Relaxed point defects in Hf3Ni2Si3 (Cmcm)

Each is one defect in a periodic cell, named by the atoms that it adds and removes. Nearby atoms may have rearranged, and its site needn't be the most stable one. Unless it was free, the lattice is the bulk crystal's, which may come from another functional.

One Hf vacancy (Hf29Ni20Si30), relaxed in LDA:
79
Lattice="0 -9.657 0 -9.4497 4.8285 0 0 0 -12.7078" pbc="T T T"
Si -1.879 -3.775 -12.186
Si -5.64 -3.74 -12.194
Si -7.571 1.053 -12.186
Si -3.809 1.089 -12.194
Si 0 -8.536 -12.095
Ni -1.92 -7.575 -11.575
Ni -7.53 -2.746 -11.575
Ni -3.747 -2.716 -11.552
Ni 0 -2.734 -11.583
Ni -5.703 2.112 -11.552
Hf -3.754 -5.56 -11.198
Hf 0 -5.6 -11.222
Hf -7.561 -5.529 -11.219
Hf -5.696 -0.731 -11.198
Hf -1.889 -0.7 -11.219
Si -1.851 -6.492 -9.531
Si -5.678 -6.334 -9.531
Hf -1.906 -3.566 -9.531
Hf -5.594 -3.534 -9.531
Si -7.598 -1.664 -9.531
Si 0 -1.639 -9.531
Si -3.772 -1.506 -9.531
Hf -7.544 1.262 -9.531
Hf -3.856 1.295 -9.531
Hf -3.754 -5.56 -7.863
Hf -5.696 -0.731 -7.863
Hf 0 -5.6 -7.84
Hf -7.561 -5.529 -7.843
Hf -1.889 -0.7 -7.843
Ni -1.92 -7.575 -7.486
Ni -7.53 -2.746 -7.486
Ni -3.747 -2.716 -7.51
Ni 0 -2.734 -7.479
Ni -5.703 2.112 -7.51
Si 0 -8.536 -6.966
Si -1.879 -3.775 -6.875
Si -5.64 -3.74 -6.867
Si -7.571 1.053 -6.875
Si -3.809 1.089 -6.867
Si 0 -1.057 -5.862
Si -5.66 -5.925 -5.844
Si -1.896 -5.941 -5.833
Si -7.553 -1.113 -5.833
Si -3.79 -1.097 -5.844
Ni -1.878 -2.11 -5.255
Ni -7.572 2.718 -5.255
Ni 0 -6.956 -5.221
Ni -3.785 -6.947 -5.197
Ni -5.665 -2.119 -5.197
Hf -7.558 -4.118 -4.865
Hf -3.77 -4.13 -4.857
Hf 0 -4.135 -4.859
Hf -5.679 0.698 -4.857
Hf -1.892 0.71 -4.865
Si 0 -8.119 -3.177
Hf -5.673 -6.126 -3.177
Hf -1.887 -6.131 -3.177
Si -5.665 -3.295 -3.177
Si -1.886 -3.281 -3.177
Hf -7.563 -1.302 -3.177
Hf -3.777 -1.298 -3.177
Hf 0 -1.297 -3.177
Si -7.563 1.548 -3.177
Si -3.785 1.534 -3.177
Hf -7.558 -4.118 -1.489
Hf -3.77 -4.13 -1.497
Hf 0 -4.135 -1.494
Hf -5.679 0.698 -1.497
Hf -1.892 0.71 -1.489
Ni -3.785 -6.947 -1.157
Ni -5.665 -2.119 -1.157
Ni 0 -6.956 -1.133
Ni -1.878 -2.11 -1.099
Ni -7.572 2.718 -1.099
Si -5.66 -5.925 -0.51
Si -1.896 -5.941 -0.521
Si -7.553 -1.113 -0.521
Si -3.79 -1.097 -0.51
Si 0 -1.057 -0.492

One Ni vacancy (Hf30Ni19Si30), relaxed in LDA:
79
Lattice="0 -9.657 0 -9.4497 4.8285 0 0 0 -12.7078" pbc="T T T"
Si 0 -8.577 -12.186
Si -5.669 -3.741 -12.193
Si -1.889 -3.732 -12.195
Si -7.561 1.096 -12.195
Si -3.781 1.087 -12.193
Ni -1.89 -7.552 -11.572
Ni -7.56 -2.723 -11.572
Ni -3.781 -2.721 -11.562
Ni 0 -2.719 -11.555
Ni -5.669 2.108 -11.562
Hf -7.556 -5.541 -11.208
Hf -3.782 -5.534 -11.21
Hf 0 -5.533 -11.205
Hf -5.668 -0.706 -11.21
Hf -1.894 -0.712 -11.208
Hf 0 -8.362 -9.523
Si -5.666 -6.372 -9.522
Si -1.897 -6.387 -9.534
Hf -5.658 -3.536 -9.53
Hf -1.888 -3.54 -9.524
Si -7.553 -1.558 -9.534
Si -3.784 -1.543 -9.522
Si 0 -1.544 -9.527
Hf -7.561 1.289 -9.524
Hf -3.791 1.293 -9.53
Hf -7.561 -5.532 -7.853
Hf 0 -5.524 -7.875
Hf -1.889 -0.703 -7.853
Hf -3.765 -5.542 -7.833
Hf -5.685 -0.713 -7.833
Ni -1.892 -7.548 -7.488
Ni -7.558 -2.72 -7.488
Ni -3.769 -2.717 -7.487
Ni 0 -2.725 -7.497
Ni -5.68 2.111 -7.487
Si -1.885 -3.755 -6.86
Si -5.665 -3.736 -6.874
Si -7.564 1.074 -6.86
Si -3.785 1.092 -6.874
Si 0 -8.505 -6.846
Si 0 -1.071 -5.854
Si -1.754 -5.985 -5.818
Si -5.658 -5.915 -5.833
Si -7.695 -1.156 -5.818
Si -3.791 -1.087 -5.833
Ni -3.735 -6.92 -5.225
Ni -5.715 -2.092 -5.225
Ni -1.888 -2.101 -5.223
Ni -7.562 2.728 -5.223
Hf -7.575 -4.093 -4.867
Hf -3.78 -4.113 -4.867
Hf 0 -4.14 -4.868
Hf -5.67 0.716 -4.867
Hf -1.875 0.736 -4.867
Si 0 -8.112 -3.165
Hf -5.67 -6.119 -3.178
Hf -1.895 -6.126 -3.162
Si -5.669 -3.285 -3.177
Si -1.891 -3.277 -3.184
Hf -7.555 -1.298 -3.162
Hf -3.78 -1.29 -3.178
Hf 0 -1.291 -3.18
Si -3.781 1.544 -3.177
Si -7.559 1.552 -3.184
Hf -7.559 -4.126 -1.487
Hf -3.779 -4.122 -1.503
Hf 0 -4.124 -1.501
Hf -5.671 0.706 -1.503
Hf -1.891 0.702 -1.487
Ni -1.89 -2.106 -1.15
Ni -7.559 2.723 -1.15
Ni -3.78 -6.937 -1.136
Ni 0 -6.941 -1.12
Ni -5.669 -2.109 -1.136
Si -5.67 -5.923 -0.513
Si -1.892 -5.917 -0.51
Si -7.557 -1.088 -0.51
Si -3.78 -1.095 -0.513
Si 0 -1.101 -0.509

One Si vacancy (Hf30Ni20Si29), relaxed in LDA:
79
Lattice="0 -9.657 0 -9.4497 4.8285 0 0 0 -12.7078" pbc="T T T"
Si -5.732 -3.726 -12.185
Si -1.909 -3.72 -12.201
Si -7.541 1.109 -12.201
Si -3.717 1.103 -12.185
Ni -1.716 -7.606 -11.621
Ni -7.733 -2.778 -11.621
Ni -3.823 -2.735 -11.553
Ni 0 -2.734 -11.551
Ni -5.626 2.094 -11.553
Hf -7.523 -5.584 -11.213
Hf -3.774 -5.54 -11.226
Hf 0 -5.509 -11.235
Hf -1.926 -0.755 -11.213
Hf -5.675 -0.711 -11.226
Hf 0 -8.383 -9.656
Si -1.873 -6.374 -9.552
Si -7.577 -1.546 -9.552
Si -5.649 -6.383 -9.523
Hf -5.696 -3.54 -9.536
Hf -1.896 -3.535 -9.528
Si -3.8 -1.554 -9.523
Si 0 -1.547 -9.55
Hf -7.554 1.293 -9.528
Hf -3.753 1.289 -9.536
Hf -7.558 -5.542 -7.862
Hf -3.768 -5.538 -7.853
Hf 0 -5.54 -7.851
Hf -5.681 -0.71 -7.853
Hf -1.891 -0.714 -7.862
Ni -1.88 -7.548 -7.514
Ni -7.57 -2.719 -7.514
Ni -3.785 -2.723 -7.494
Ni 0 -2.719 -7.502
Ni -5.664 2.105 -7.494
Si 0 -8.571 -6.914
Si -5.678 -3.736 -6.872
Si -1.891 -3.733 -6.864
Si -7.559 1.095 -6.864
Si -3.771 1.093 -6.872
Si -5.671 -5.918 -5.843
Si -1.89 -5.924 -5.841
Si -7.56 -1.096 -5.841
Si -3.778 -1.09 -5.843
Si 0 -1.085 -5.843
Ni -3.781 -6.937 -5.207
Ni 0 -6.945 -5.223
Ni -5.669 -2.108 -5.207
Ni -1.884 -2.103 -5.204
Ni -7.566 2.726 -5.204
Hf -7.567 -4.116 -4.859
Hf -3.785 -4.122 -4.856
Hf 0 -4.121 -4.851
Hf -5.664 0.706 -4.856
Hf -1.883 0.713 -4.859
Si 0 -8.106 -3.153
Hf -5.68 -6.117 -3.176
Hf -1.881 -6.12 -3.173
Si -5.681 -3.281 -3.168
Si -1.895 -3.285 -3.181
Hf -7.568 -1.292 -3.173
Hf -3.769 -1.289 -3.176
Hf 0 -1.278 -3.155
Si -7.555 1.543 -3.181
Si -3.769 1.548 -3.168
Hf -3.79 -4.119 -1.495
Hf 0 -4.1 -1.49
Hf -5.659 0.71 -1.495
Hf -7.587 -4.089 -1.443
Hf -1.863 0.739 -1.443
Ni -1.879 -2.098 -1.166
Ni -7.571 2.731 -1.166
Ni -3.787 -6.929 -1.141
Ni -5.662 -2.101 -1.141
Ni 0 -6.978 -1.039
Si -5.677 -5.926 -0.516
Si -1.884 -5.927 -0.516
Si -7.566 -1.098 -0.516
Si -3.773 -1.097 -0.516
Si 0 -1.07 -0.462
